Relaxed structures from a DFT study of SiMe4 adsorbed on hydroxylated bixbyite Y2O3(111), with 3.1 bridging OH per nm²

They can include metastable forms and reference structures, such as a clean host or a free molecule. Learned potentials proposed many of the starting structures, and made any amorphous part.

A slab (C4H24O78SiY48), relaxed in r2SCAN+rVV10 with the first 49 atoms held:
155
Lattice="14.9658 0 0 -7.4829 12.9608 0 0 0 32" pbc="T T F"
H -1.825 3.313 5.002
H 5.525 9.718 5.001
H -3.696 12.884 5
H 0.259 6.599 5.153
H -1.896 9.438 5.152
H 1.629 9.884 5.155
O -1.912 3.443 5.949
O 5.454 9.578 5.948
O -3.539 12.895 5.947
O 0.044 6.606 6.089
O -1.782 9.615 6.089
O 1.737 9.692 6.09
O 3.625 6.319 6.573
O -3.821 6.657 6.573
O 0.195 12.936 6.573
O 10.947 0.073 6.771
O 9.253 3.142 6.771
O 2.075 3.438 6.77
O 5.58 3.372 6.772
O 7.615 6.438 6.772
O 9.425 9.44 6.77
Y -1.958 5.545 7.085
Y 3.656 8.487 7.086
Y -1.699 11.879 7.085
Y 3.739 2.058 7.239
Y 7.326 2.067 7.162
Y 11.31 2.204 7.24
Y 9.509 5.306 7.162
Y 5.612 5.577 7.162
Y 7.397 8.688 7.24
Y 1.765 5.472 7.426
Y -0.001 8.637 7.362
Y -3.624 8.691 7.426
Y 1.857 11.748 7.427
Y 0.221 2.395 7.503
Y -5.519 11.567 7.505
Y 5.295 11.95 7.504
O 1.839 0.818 7.775
O 13.335 1.179 7.775
O 7.274 10.954 7.776
O 5.481 0.798 8.087
O 11.531 4.343 8.086
O -0.264 4.528 8.118
O 5.435 7.81 8.087
O 3.69 10.464 8.118
O -3.429 10.92 8.118
O -1.657 7.545 8.301
O 1.773 7.75 8.301
O -0.12 10.617 8.302
O 7.571 2.316 9.307
O 5.706 5.242 9.307
O 9.175 5.398 9.308
O 11.027 1.928 9.477
O 3.64 2.442 9.477
O 7.781 8.582 9.479
O 2.045 5.153 9.641
O -4.036 8.608 9.645
O 1.992 12.149 9.643
O 0.229 2.147 9.733
O -5.736 11.684 9.736
O 5.503 12.08 9.735
Y 2.1 0.945 10.113
Y 13.094 1.342 10.113
Y 7.252 10.665 10.112
Y 5.617 1.341 10.188
Y 10.994 4.191 10.189
Y 5.842 7.421 10.187
Y 0.005 4.321 10.324
Y -3.74 10.791 10.326
Y 3.731 10.8 10.327
Y 7.484 4.318 10.36
Y 9.13 1.217 10.483
Y 3.974 4.438 10.482
Y 1.877 7.288 10.53
Y 9.348 7.296 10.489
Y -2.101 7.686 10.538
Y 0.227 10.938 10.537
O -0.226 6.484 10.91
O 1.971 9.516 10.907
O -1.75 9.909 10.915
O 4.025 0.023 11.011
O 12.931 3.47 11.01
O 5.489 9.459 11.009
O 7.186 0.063 11.185
O 11.319 6.191 11.19
O 3.95 6.697 11.18
O 5.786 3.229 11.392
O 9.275 3.394 11.391
O 7.39 6.332 11.394
O 13.184 0.864 12.351
O 1.64 1.105 12.353
O 7.619 10.979 12.352
O 0.274 4.122 12.532
O -4.045 10.658 12.535
O 3.76 11.124 12.542
O 9.537 0.833 12.577
O 3.436 4.28 12.581
O 9.479 7.839 12.588
O 1.653 7.447 12.831
O -1.833 7.806 12.857
O 0.204 10.655 12.854
Y 2.168 9.639 13.148
Y -1.759 3.157 13.217
Y -0.203 6.241 13.151
Y 5.625 9.855 13.211
Y -1.966 10.017 13.153
Y -3.867 12.901 13.219
Y 7.48 12.956 13.294
Y 3.661 6.419 13.407
Y -3.736 6.579 13.426
Y 0.086 12.915 13.424
Y 9.357 3.054 13.542
Y 5.451 3.326 13.543
Y 7.645 6.572 13.545
Y 11.313 0.148 13.574
Y 1.951 3.081 13.573
Y 9.178 9.725 13.575
O 7.349 2.197 13.922
O -2.063 5.197 13.876
O 9.394 5.266 13.926
O 5.71 5.495 13.927
O 4.016 8.558 13.88
O -1.946 12.149 13.878
O 3.81 1.968 14.098
O 11.355 2.315 14.096
O 7.279 8.672 14.098
O -0.048 2.032 14.565
O 5.74 11.897 14.563
O -5.697 11.981 14.565
O 1.879 5.227 14.695
O -3.909 8.716 14.704
O 2.002 12.059 14.725
H 1.427 8.119 15.216
H -0.282 2.042 15.497
H 5.81 11.669 15.494
H -5.575 12.175 15.497
H 1.815 5.353 15.645
H -3.756 8.729 15.652
H 0.837 9.759 15.663
H 1.937 11.926 15.674
C 1.05 8.748 16.033
H 4.224 9.417 16.104
H 0.095 8.317 16.352
H 3.415 6.615 16.889
H 3.525 10.848 16.89
C 3.781 9.795 17.032
Si 2.288 8.752 17.456
C 2.844 6.987 17.744
H 4.527 9.735 17.829
H 1.996 6.317 17.911
H 3.494 6.914 18.619
H 1.064 10.432 18.822
C 1.437 9.417 18.984
H 0.585 8.795 19.27
H 2.122 9.452 19.835

A slab (C4H24O78SiY48), relaxed in r2SCAN+rVV10 with the first 49 atoms held:
155
Lattice="14.9658 0 0 -7.4829 12.9608 0 0 0 32" pbc="T T F"
H -1.825 3.313 5.002
H 5.525 9.718 5.001
H -3.696 12.884 5
H 0.259 6.599 5.153
H -1.896 9.438 5.152
H 1.629 9.884 5.155
O -1.912 3.443 5.949
O 5.454 9.578 5.948
O -3.539 12.895 5.947
O 0.044 6.606 6.089
O -1.782 9.615 6.089
O 1.737 9.692 6.09
O 3.625 6.319 6.573
O -3.821 6.657 6.573
O 0.195 12.936 6.573
O 10.947 0.073 6.771
O 9.253 3.142 6.771
O 2.075 3.438 6.77
O 5.58 3.372 6.772
O 7.615 6.438 6.772
O 9.425 9.44 6.77
Y -1.958 5.545 7.085
Y 3.656 8.487 7.086
Y -1.699 11.879 7.085
Y 3.739 2.058 7.239
Y 7.326 2.067 7.162
Y 11.31 2.204 7.24
Y 9.509 5.306 7.162
Y 5.612 5.577 7.162
Y 7.397 8.688 7.24
Y 1.765 5.472 7.426
Y -0.001 8.637 7.362
Y -3.624 8.691 7.426
Y 1.857 11.748 7.427
Y 0.221 2.395 7.503
Y -5.519 11.567 7.505
Y 5.295 11.95 7.504
O 1.839 0.818 7.775
O 13.335 1.179 7.775
O 7.274 10.954 7.776
O 5.481 0.798 8.087
O 11.531 4.343 8.086
O -0.264 4.528 8.118
O 5.435 7.81 8.087
O 3.69 10.464 8.118
O -3.429 10.92 8.118
O -1.657 7.545 8.301
O 1.773 7.75 8.301
O -0.12 10.617 8.302
O 7.566 2.316 9.305
O 5.697 5.24 9.306
O 9.17 5.391 9.304
O 11.029 1.929 9.474
O 3.639 2.438 9.478
O 7.777 8.582 9.474
O 2.039 5.153 9.643
O -4.035 8.612 9.646
O 1.997 12.152 9.639
O 0.229 2.148 9.735
O -5.732 11.681 9.738
O 5.504 12.083 9.735
Y 2.101 0.943 10.114
Y 13.093 1.344 10.113
Y 7.252 10.664 10.111
Y 5.616 1.337 10.189
Y 10.992 4.194 10.188
Y 5.833 7.422 10.188
Y -0.001 4.32 10.324
Y -3.741 10.788 10.334
Y 3.736 10.804 10.327
Y 7.478 4.317 10.358
Y 9.132 1.223 10.474
Y 3.97 4.436 10.483
Y 1.872 7.285 10.529
Y 9.341 7.294 10.473
Y -2.111 7.689 10.543
Y 0.242 10.944 10.529
O -0.239 6.487 10.917
O 1.978 9.511 10.901
O -1.733 9.915 10.908
O 4.024 0.015 11.017
O 12.929 3.472 11.01
O 5.486 9.464 11.003
O 7.192 0.065 11.18
O 11.318 6.192 11.183
O 3.94 6.693 11.18
O 5.781 3.226 11.391
O 9.272 3.395 11.384
O 7.379 6.328 11.386
O 7.616 10.985 12.346
O 13.186 0.87 12.351
O 1.644 1.106 12.353
O 0.269 4.124 12.533
O 3.754 11.132 12.547
O 9.546 0.841 12.564
O 3.431 4.277 12.584
O 9.46 7.838 12.554
O -4.018 10.64 12.565
O 1.639 7.445 12.839
O -1.856 7.828 12.893
O 0.237 10.671 12.86
Y 2.188 9.62 13.138
Y -1.911 10.048 13.133
Y -1.761 3.159 13.217
Y -0.219 6.238 13.15
Y 5.627 9.862 13.208
Y -3.865 12.897 13.226
Y 7.483 12.957 13.288
Y 3.659 6.416 13.411
Y -3.771 6.571 13.436
Y 0.104 12.938 13.423
Y 9.357 3.056 13.535
Y 5.446 3.324 13.542
Y 7.635 6.573 13.537
Y 11.315 0.159 13.575
Y 1.947 3.079 13.574
Y 9.169 9.702 13.578
O 4.033 8.548 13.837
O 7.35 2.204 13.92
O -2.071 5.2 13.883
O 9.376 5.256 13.909
O 5.704 5.489 13.924
O -1.928 12.173 13.872
O 3.805 1.965 14.105
O 11.355 2.324 14.096
O 7.265 8.669 14.083
O -0.049 2.033 14.566
O 5.743 11.905 14.564
O -5.699 11.976 14.564
O 1.863 5.225 14.701
O -4.184 8.511 14.799
O 2.004 12.152 14.771
H 1.447 8.131 15.226
H -0.284 2.045 15.497
H -1.652 8.731 15.453
H 5.851 11.698 15.496
H -5.583 12.17 15.498
H 1.775 5.347 15.65
H -3.944 8.583 15.724
H 1.946 12.083 15.727
H 1.76 9.794 15.83
H -1.082 10.398 15.831
C 1.582 8.751 16.122
C -1.354 9.422 16.252
H -0.577 6.313 16.639
H 2.495 8.395 16.603
H -2.236 9.583 16.877
Si 0.063 8.653 17.21
C -0.343 6.859 17.558
H 0.491 6.35 18.049
H -1.214 6.765 18.212
H 0.569 10.643 18.605
C 0.352 9.59 18.801
H 1.197 9.176 19.357
H -0.524 9.551 19.451

A slab (C4H24O78SiY48), relaxed in r2SCAN+rVV10 with the first 49 atoms held:
155
Lattice="14.9658 0 0 -7.4829 12.9608 0 0 0 32" pbc="T T F"
H -1.825 3.313 5.002
H 5.525 9.718 5.001
H -3.696 12.884 5
H 0.259 6.599 5.153
H -1.896 9.438 5.152
H 1.629 9.884 5.155
O -1.912 3.443 5.949
O 5.454 9.578 5.948
O -3.539 12.895 5.947
O 0.044 6.606 6.089
O -1.782 9.615 6.089
O 1.737 9.692 6.09
O 3.625 6.319 6.573
O -3.821 6.657 6.573
O 0.195 12.936 6.573
O 10.947 0.073 6.771
O 9.253 3.142 6.771
O 2.075 3.438 6.77
O 5.58 3.372 6.772
O 7.615 6.438 6.772
O 9.425 9.44 6.77
Y -1.958 5.545 7.085
Y 3.656 8.487 7.086
Y -1.699 11.879 7.085
Y 3.739 2.058 7.239
Y 7.326 2.067 7.162
Y 11.31 2.204 7.24
Y 9.509 5.306 7.162
Y 5.612 5.577 7.162
Y 7.397 8.688 7.24
Y 1.765 5.472 7.426
Y -0.001 8.637 7.362
Y -3.624 8.691 7.426
Y 1.857 11.748 7.427
Y 0.221 2.395 7.503
Y -5.519 11.567 7.505
Y 5.295 11.95 7.504
O 1.839 0.818 7.775
O 13.335 1.179 7.775
O 7.274 10.954 7.776
O 5.481 0.798 8.087
O 11.531 4.343 8.086
O -0.264 4.528 8.118
O 5.435 7.81 8.087
O 3.69 10.464 8.118
O -3.429 10.92 8.118
O -1.657 7.545 8.301
O 1.773 7.75 8.301
O -0.12 10.617 8.302
O 7.573 2.311 9.308
O 5.706 5.241 9.307
O 9.172 5.394 9.307
O 11.026 1.925 9.479
O 3.641 2.442 9.477
O 7.779 8.582 9.478
O 2.045 5.155 9.643
O -4.04 8.607 9.642
O 1.991 12.147 9.645
O 0.229 2.15 9.735
O -5.737 11.685 9.735
O 5.505 12.081 9.735
Y 2.101 0.946 10.113
Y 13.095 1.343 10.112
Y 7.252 10.665 10.114
Y 5.617 1.34 10.189
Y 10.991 4.186 10.187
Y 5.839 7.421 10.189
Y 0.007 4.324 10.326
Y -3.741 10.792 10.324
Y 3.734 10.799 10.326
Y 7.482 4.316 10.36
Y 9.129 1.212 10.489
Y 3.974 4.441 10.483
Y 1.878 7.291 10.536
Y 9.342 7.295 10.483
Y -2.107 7.685 10.531
Y 0.225 10.932 10.538
O -0.224 6.49 10.907
O 1.975 9.518 10.914
O -1.753 9.909 10.911
O 4.024 0.023 11.01
O 12.932 3.473 11.01
O 5.492 9.459 11.012
O 7.186 0.058 11.191
O 11.311 6.185 11.182
O 3.947 6.701 11.184
O 5.787 3.227 11.392
O 9.273 3.39 11.394
O 7.389 6.33 11.392
O 13.184 0.868 12.352
O 1.641 1.108 12.352
O 7.621 10.983 12.353
O 0.272 4.135 12.54
O -4.049 10.66 12.531
O 3.771 11.13 12.535
O 9.534 0.827 12.588
O 3.438 4.282 12.579
O 9.476 7.84 12.583
O 1.646 7.454 12.849
O -1.857 7.799 12.83
O 0.195 10.641 12.856
Y -0.211 6.257 13.148
Y -1.76 3.159 13.213
Y 2.175 9.652 13.153
Y 5.625 9.854 13.219
Y -1.976 10.011 13.153
Y -3.867 12.902 13.217
Y -0.001 0 13.293
Y 3.66 6.426 13.422
Y -3.748 6.575 13.408
Y 0.084 12.901 13.426
Y 9.354 3.049 13.545
Y 5.451 3.326 13.543
Y 7.642 6.572 13.543
Y 11.318 0.145 13.574
Y 1.955 3.085 13.573
Y 9.178 9.727 13.572
O 7.347 2.188 13.926
O -2.072 5.201 13.887
O 9.39 5.264 13.927
O 5.713 5.494 13.922
O 4.012 8.568 13.88
O -1.95 12.143 13.878
O 3.812 1.966 14.096
O 11.355 2.316 14.097
O 7.284 8.673 14.098
O -0.049 2.039 14.564
O 5.743 11.9 14.565
O -5.697 11.982 14.565
O 1.942 5.204 14.713
O -3.887 8.724 14.691
O 2.022 11.982 14.704
H -1.106 7.766 15.177
H -0.279 2.083 15.496
H 5.85 11.696 15.498
H -5.571 12.179 15.497
H 0.612 7.483 15.621
H -3.744 8.725 15.641
H 1.849 5.33 15.66
H 1.957 11.842 15.652
C -0.367 7.814 15.989
H -1.351 4.748 16.136
H -0.266 8.87 16.265
H -3.392 6.874 16.932
H 0.208 4.633 16.981
C -0.831 4.964 17.075
Si -0.966 6.789 17.453
C -2.765 7.21 17.763
H -1.294 4.376 17.873
H -2.913 8.286 17.895
H -3.136 6.716 18.664
H 1.124 7.042 18.778
C 0.061 7.227 18.955
H -0.051 8.28 19.223
H -0.237 6.632 19.822

A slab (C4H24O78SiY48), relaxed in r2SCAN+rVV10 with the first 49 atoms held:
155
Lattice="14.9658 0 0 -7.4829 12.9608 0 0 0 32" pbc="T T F"
H -1.825 3.313 5.002
H 5.525 9.718 5.001
H -3.696 12.884 5
H 0.259 6.599 5.153
H -1.896 9.438 5.152
H 1.629 9.884 5.155
O -1.912 3.443 5.949
O 5.454 9.578 5.948
O -3.539 12.895 5.947
O 0.044 6.606 6.089
O -1.782 9.615 6.089
O 1.737 9.692 6.09
O 3.625 6.319 6.573
O -3.821 6.657 6.573
O 0.195 12.936 6.573
O 10.947 0.073 6.771
O 9.253 3.142 6.771
O 2.075 3.438 6.77
O 5.58 3.372 6.772
O 7.615 6.438 6.772
O 9.425 9.44 6.77
Y -1.958 5.545 7.085
Y 3.656 8.487 7.086
Y -1.699 11.879 7.085
Y 3.739 2.058 7.239
Y 7.326 2.067 7.162
Y 11.31 2.204 7.24
Y 9.509 5.306 7.162
Y 5.612 5.577 7.162
Y 7.397 8.688 7.24
Y 1.765 5.472 7.426
Y -0.001 8.637 7.362
Y -3.624 8.691 7.426
Y 1.857 11.748 7.427
Y 0.221 2.395 7.503
Y -5.519 11.567 7.505
Y 5.295 11.95 7.504
O 1.839 0.818 7.775
O 13.335 1.179 7.775
O 7.274 10.954 7.776
O 5.481 0.798 8.087
O 11.531 4.343 8.086
O -0.264 4.528 8.118
O 5.435 7.81 8.087
O 3.69 10.464 8.118
O -3.429 10.92 8.118
O -1.657 7.545 8.301
O 1.773 7.75 8.301
O -0.12 10.617 8.302
O 7.572 2.312 9.307
O 5.705 5.242 9.306
O 9.172 5.395 9.306
O 11.028 1.926 9.477
O 3.642 2.441 9.476
O 7.778 8.582 9.477
O 2.044 5.155 9.643
O -4.041 8.609 9.642
O 1.992 12.145 9.645
O 0.23 2.15 9.735
O -5.738 11.685 9.735
O 5.504 12.08 9.735
Y 2.102 0.946 10.113
Y 13.096 1.343 10.111
Y 7.252 10.663 10.114
Y 5.618 1.339 10.189
Y 10.993 4.188 10.187
Y 5.836 7.42 10.189
Y 0.007 4.324 10.33
Y -3.744 10.793 10.322
Y 3.735 10.798 10.326
Y 7.483 4.316 10.358
Y 9.131 1.214 10.483
Y 3.975 4.44 10.481
Y 1.876 7.285 10.539
Y 9.341 7.295 10.482
Y -2.11 7.686 10.53
Y 0.227 10.933 10.538
O -0.229 6.491 10.908
O 1.974 9.512 10.916
O -1.753 9.913 10.907
O 4.026 0.021 11.01
O 12.934 3.472 11.009
O 5.491 9.457 11.013
O 7.187 0.055 11.19
O 11.31 6.188 11.18
O 3.945 6.7 11.187
O 5.789 3.227 11.39
O 9.274 3.392 11.391
O 7.388 6.331 11.39
O 13.188 0.866 12.348
O 1.645 1.102 12.351
O 7.621 10.978 12.353
O 0.275 4.139 12.548
O -4.05 10.659 12.531
O 3.769 11.124 12.537
O 9.537 0.832 12.577
O 3.441 4.277 12.573
O 9.472 7.84 12.581
O -1.863 7.808 12.831
O 1.642 7.443 12.864
O 0.198 10.637 12.867
Y 2.177 9.642 13.148
Y -1.978 10.018 13.142
Y -1.757 3.157 13.215
Y -0.232 6.259 13.152
Y 5.623 9.852 13.221
Y -3.866 12.901 13.217
Y -7.482 12.957 13.288
Y 3.662 6.417 13.43
Y -3.753 6.574 13.413
Y 0.09 12.908 13.426
Y 9.357 3.05 13.541
Y 5.453 3.325 13.541
Y 7.64 6.572 13.541
Y 11.316 0.148 13.57
Y 1.963 3.083 13.575
Y 9.176 9.724 13.573
O 7.35 2.189 13.923
O -2.084 5.193 13.867
O 9.385 5.263 13.924
O 5.715 5.492 13.922
O 4.011 8.564 13.887
O -1.946 12.142 13.885
O 3.818 1.961 14.094
O 11.356 2.314 14.094
O 7.282 8.672 14.102
O -0.045 2.031 14.564
O 5.745 11.899 14.563
O -5.696 11.98 14.565
O -3.9 8.713 14.699
O 2.026 12.045 14.704
O 2.014 5.157 14.75
H -0.971 7.928 15.149
H -0.277 2.036 15.496
H 5.849 11.696 15.496
H -5.571 12.176 15.497
H 0.633 7.28 15.609
H -3.764 8.711 15.65
H 1.952 11.858 15.642
H 1.903 5.271 15.697
C -0.395 7.451 15.953
H -0.868 6.483 16.148
H 0.242 10.57 16.158
H 1.688 9.77 16.8
C 0.659 10.062 17.033
H -2.495 9.795 17.066
Si -0.38 8.566 17.461
C -2.125 9.123 17.846
H -2.812 8.276 17.928
H 0.692 10.787 17.85
H 1.369 7.304 18.689
H -2.166 9.672 18.79
C 0.355 7.645 18.912
H -0.242 6.768 19.168
H 0.41 8.28 19.799
